Relaxed crystal structures

Ti3Ta2MoB4 (Amm2), relaxed in r2SCAN:
{"group": "Amm2", "cell": {"a": 3.206, "b": 8.542, "c": 8.612}, "sites": [["Ti", "2a", 0, 0, 0], ["Ti", "4e", 0.5, 0.2478, 0.4252], ["Ta", "4d", 0, 0.1791, 0.6756], ["Mo", "2a", 0, 0, 0.3557], ["B", "2b", 0.5, 0, 0.5675], ["B", "2b", 0.5, 0, 0.7837], ["B", "4e", 0.5, 0.1052, 0.1785]]}

TiVMoB6 (P-6m2), relaxed in r2SCAN:
{"group": "P-6m2", "cell": {"a": 5.254, "c": 3.126}, "sites": [["Ti", "1a", 0, 0, 0], ["V", "1c", "1/3", "2/3", 0], ["Mo", "1e", "2/3", "1/3", 0], ["B", "6m", 0.3311, -0.004, 0.5]]}

TiVMoB7 (R-3m), relaxed in r2SCAN:
{"group": "R-3m", "cell": {"a": 3.005, "c": 63.246}, "sites": [["V", "6c", 0, 0, 0.0235], ["Ti", "6c", 0, 0, 0.073], ["Mo", "6c", 0, 0, 0.1236], ["B", "6c", 0, 0, 0.3334], ["B", "6c", 0, 0, 0.3809], ["B", "6c", 0, 0, 0.2856], ["B", "6c", 0, 0, 0.4311], ["B", "6c", 0, 0, 0.235], ["B", "6c", 0, 0, 0.1588], ["B", "6c", 0, 0, 0.1859]]}

TiW2MoC4 (P63/mmc), relaxed in r2SCAN:
{"group": "P6_3/mmc", "cell": {"a": 2.959, "c": 21.593}, "sites": [["Ti", "2a", 0, 0, 0], ["Mo", "2d", "2/3", "1/3", 0.25], ["W", "4f", "2/3", "1/3", 0.1197], ["C", "4f", "1/3", "2/3", 0.0595], ["C", "4f", "1/3", "2/3", 0.1856]]}

TiTaMoB7 (R-3m), relaxed in r2SCAN:
{"group": "R-3m", "cell": {"a": 3.039, "c": 65.054}, "sites": [["Ta", "6c", 0, 0, 0.0256], ["Ti", "6c", 0, 0, 0.0761], ["Mo", "6c", 0, 0, 0.1248], ["B", "6c", 0, 0, 0.3334], ["B", "6c", 0, 0, 0.3848], ["B", "6c", 0, 0, 0.2817], ["B", "6c", 0, 0, 0.4333], ["B", "6c", 0, 0, 0.2328], ["B", "6c", 0, 0, 0.159], ["B", "6c", 0, 0, 0.1853]]}

TiVMoB7 (P2/m), relaxed in r2SCAN:
{"group": "P2/m", "cell": {"a": 7.974, "b": 3.122, "c": 7.975, "beta": 120.2}, "sites": [["Ti", "2m", 0.1435, 0, 0.4295], ["V", "2m", 0.291, 0, 0.8572], ["Mo", "2m", 0.4302, 0, 0.2855], ["B", "2n", 0.3298, 0.5, 0.6671], ["B", "2n", 0.4744, 0.5, 0.0923], ["B", "2n", 0.6238, 0.5, 0.5283], ["B", "2n", 0.7669, 0.5, 0.9561], ["B", "2n", 0.9049, 0.5, 0.3785], ["B", "2n", 0.0509, 0.5, 0.8136], ["B", "2n", 0.1832, 0.5, 0.2287]]}
